Relaxed crystal structures

GdRuO4 (C2/c), relaxed in r2SCAN:
{"group": "C2/c", "cell": {"a": 6.791, "b": 10.847, "c": 5.009, "beta": 127.02}, "sites": [["Gd", "4e", 0, 0.1361, 0.25], ["Ru", "4e", 0, 0.5835, 0.25], ["O", "8f", 0.146, 0.2976, 0.6566], ["O", "8f", 0.2326, 0.4611, 0.2269]]}
